Relaxed crystal structures

EuTa2S6 (I4/mmm), relaxed in r2SCAN:
{"group": "I4/mmm", "cell": {"a": 4.692, "c": 21.781}, "sites": [["Eu", "2a", 0, 0, 0], ["Ta", "4e", 0, 0, 0.3824], ["S", "4e", 0, 0, 0.2849], ["S", "8g", 0, 0.5, 0.0837]]}

EuTa2S6 (C2/c), relaxed in r2SCAN:
{"group": "C2/c", "cell": {"a": 15.559, "b": 7.797, "c": 6.804, "beta": 102.41}, "sites": [["Eu", "4e", 0, 0.191, 0.25], ["Ta", "8f", 0.2389, 0.0031, 0.8699], ["S", "8f", 0.1163, 0.0011, 0.5589], ["S", "8f", 0.1775, 0.3235, 0.8393], ["S", "8f", 0.1792, 0.3202, 0.3401]]}

EuTa2S6 (P21/c), relaxed in r2SCAN:
{"group": "P2_1/c", "cell": {"a": 6.925, "b": 13.594, "c": 8.772, "beta": 90.06}, "sites": [["Eu", "4e", 0.1271, 0.8227, 0.4558], ["Ta", "4e", 0.1289, 0.0702, 0.1776], ["Ta", "4e", 0.6197, 0.0665, 0.174], ["S", "4e", 0.1291, 0.2212, 0.2798], ["S", "4e", 0.6213, 0.2184, 0.2775], ["S", "4e", 0.1236, 0.4921, 0.1672], ["S", "4e", 0.6257, 0.487, 0.1731], ["S", "4e", 0.1237, 0.8954, 0.0155], ["S", "4e", 0.6268, 0.8966, 0.0173]]}

EuTa2S6 (Pbcn), relaxed in r2SCAN:
{"group": "Pbcn", "cell": {"a": 17.907, "b": 6.884, "c": 6.468}, "sites": [["Eu", "4c", 0, 0.249, 0.75], ["Ta", "8d", 0.1661, 0.3319, 0.3775], ["S", "8d", 0.0923, 0.0755, 0.43], ["S", "8d", 0.0926, 0.4241, 0.0728], ["S", "8d", 0.2641, 0.1436, 0.2088]]}

EuTa2S6 (P-1), relaxed in r2SCAN:
{"group": "P-1", "cell": {"a": 6.933, "b": 6.632, "c": 9.918, "alpha": 105.38, "beta": 89.67, "gamma": 75.02}, "sites": [["Eu", "2i", 0.2367, 0.553, 0.3676], ["Ta", "2i", 0.1211, 1.0009, 0.1788], ["Ta", "2i", 0.6258, 0.9998, 0.1852], ["S", "2i", 0.0697, 0.2082, 0.4054], ["S", "2i", 0.5705, 0.206, 0.4089], ["S", "2i", 0.3246, 0.2128, 0.0987], ["S", "2i", 0.8198, 0.2082, 0.0964], ["S", "2i", 0.0618, 0.2602, 0.8053], ["S", "2i", 0.5628, 0.2583, 0.807]]}

EuTa2S6 (P-31m), relaxed in r2SCAN:
{"group": "P-31m", "cell": {"a": 6.296, "c": 6.326}, "sites": [["Eu", "1a", 0, 0, 0], ["Ta", "2d", "1/3", "2/3", 0.5], ["S", "6k", 0.3704, 0, 0.277]]}

SrNb2S6 (P-31m), no spin, relaxed in r2SCAN:
{"group": "P-31m", "cell": {"a": 6.364, "c": 6.399}, "sites": [["Sr", "1a", 0, 0, 0], ["Nb", "2d", "1/3", "2/3", 0.5], ["S", "6k", 0.3829, 0, 0.2759]]}

SrTa2S6 (P-31m), no spin, relaxed in r2SCAN:
{"group": "P-31m", "cell": {"a": 6.339, "c": 6.44}, "sites": [["Sr", "1a", 0, 0, 0], ["Ta", "2d", "1/3", "2/3", 0.5], ["S", "6k", 0.3797, 0, 0.2793]]}

EuTa2S6 (P-3), relaxed in r2SCAN:
{"group": "P-3", "cell": {"a": 6.306, "c": 6.334}, "sites": [["Eu", "1a", 0, 0, 0], ["Ta", "2d", "1/3", "2/3", 0.4644], ["S", "6g", 0.008, 0.3743, 0.7223]]}

EuTa2S6 (P21/c), relaxed in r2SCAN:
{"group": "P2_1/c", "cell": {"a": 6.925, "b": 8.768, "c": 14.033, "beta": 104.45}, "sites": [["Eu", "4e", 0.0377, 0.4554, 0.8227], ["Ta", "4e", 0.1637, 0.1781, 0.07], ["Ta", "4e", 0.653, 0.1736, 0.0664], ["S", "4e", 0.2409, 0.2812, 0.2208], ["S", "4e", 0.7319, 0.2767, 0.2186], ["S", "4e", 0.1282, 0.667, 0.008], ["S", "4e", 0.6322, 0.6731, 0.0133], ["S", "4e", 0.0701, 0.0155, 0.8952], ["S", "4e", 0.5751, 0.0172, 0.8967]]}

SrTa2S6 (P21/c), no spin, relaxed in r2SCAN:
{"group": "P2_1/c", "cell": {"a": 6.939, "b": 8.881, "c": 14.406, "beta": 104.14}, "sites": [["Sr", "4e", 0.0378, 0.4523, 0.8243], ["Ta", "4e", 0.1638, 0.1747, 0.0725], ["Ta", "4e", 0.6541, 0.1721, 0.069], ["S", "4e", 0.2426, 0.277, 0.2181], ["S", "4e", 0.727, 0.2739, 0.2158], ["S", "4e", 0.1263, 0.6739, 0.0048], ["S", "4e", 0.6302, 0.6779, 0.0082], ["S", "4e", 0.0719, 0.0166, 0.8976], ["S", "4e", 0.5758, 0.0185, 0.8997]]}

CaTa2S6 (P-3), no spin, relaxed in r2SCAN:
{"group": "P-3", "cell": {"a": 6.283, "c": 6.145}, "sites": [["Ca", "1a", 0, 0, 0], ["Ta", "2d", "1/3", "2/3", 0.4615], ["S", "6g", 0.0077, 0.3707, 0.7283]]}

CaTa2S6 (P21/c), no spin, relaxed in r2SCAN:
{"group": "P2_1/c", "cell": {"a": 6.922, "b": 8.728, "c": 13.991, "beta": 104.62}, "sites": [["Ca", "4e", 0.0351, 0.4548, 0.8198], ["Ta", "4e", 0.1621, 0.1804, 0.0711], ["Ta", "4e", 0.6523, 0.1787, 0.0663], ["S", "4e", 0.2375, 0.2847, 0.2216], ["S", "4e", 0.7354, 0.2812, 0.2184], ["S", "4e", 0.1285, 0.667, 0.0107], ["S", "4e", 0.6351, 0.6717, 0.0146], ["S", "4e", 0.0715, 0.0129, 0.8961], ["S", "4e", 0.574, 0.0142, 0.8968]]}

EuTa2S6 (P-1), relaxed in r2SCAN:
{"group": "P-1", "cell": {"a": 6.559, "b": 8.519, "c": 7.541, "alpha": 98.88, "beta": 90.38, "gamma": 89.8}, "sites": [["Eu", "2i", 0.3667, 0.6231, 0.2768], ["Ta", "2i", 0.1217, 0.1811, 0.1798], ["Ta", "2i", 0.6303, 0.183, 0.181], ["S", "2i", 0.3762, 0.9622, 0.164], ["S", "2i", 0.8773, 0.9578, 0.1536], ["S", "2i", 0.3728, 0.3318, 0.0216], ["S", "2i", 0.875, 0.3407, 0.0417], ["S", "2i", 0.375, 0.2969, 0.4148], ["S", "2i", 0.8796, 0.2416, 0.4289]]}
